Relaxed crystal structures

SrRhPt (Imma), relaxed in r2SCAN:
{"group": "Imma", "cell": {"a": 5.459, "b": 5.471, "c": 7.772}, "sites": [["Sr", "4e", 0, 0.25, 0.3759], ["Pt", "4a", 0, 0, 0], ["Rh", "4d", 0.25, 0.25, 0.75]]}

SrNiPt (Imma), relaxed in r2SCAN:
{"group": "Imma", "cell": {"a": 5.285, "b": 5.543, "c": 7.492}, "sites": [["Sr", "4e", 0, 0.25, 0.3774], ["Pt", "4a", 0, 0, 0], ["Ni", "4d", 0.25, 0.25, 0.75]]}

SrIrGa (Imma), relaxed in r2SCAN:
{"group": "Imma", "cell": {"a": 5.526, "b": 5.808, "c": 7.389}, "sites": [["Sr", "4e", 0, 0.25, 0.3641], ["Ir", "4a", 0, 0, 0], ["Ga", "4d", 0.25, 0.25, 0.75]]}

SrCoIr (Imma), relaxed in r2SCAN:
{"group": "Imma", "cell": {"a": 5.537, "b": 5.489, "c": 7.315}, "sites": [["Sr", "4e", 0, 0.25, 0.3722], ["Ir", "4a", 0, 0, 0], ["Co", "4d", 0.25, 0.25, 0.75]]}

SrCoIr (Imma), no spin, relaxed in r2SCAN:
{"group": "Imma", "cell": {"a": 5.301, "b": 5.366, "c": 7.424}, "sites": [["Sr", "4e", 0, 0.25, 0.3753], ["Ir", "4a", 0, 0, 0], ["Co", "4d", 0.25, 0.25, 0.75]]}
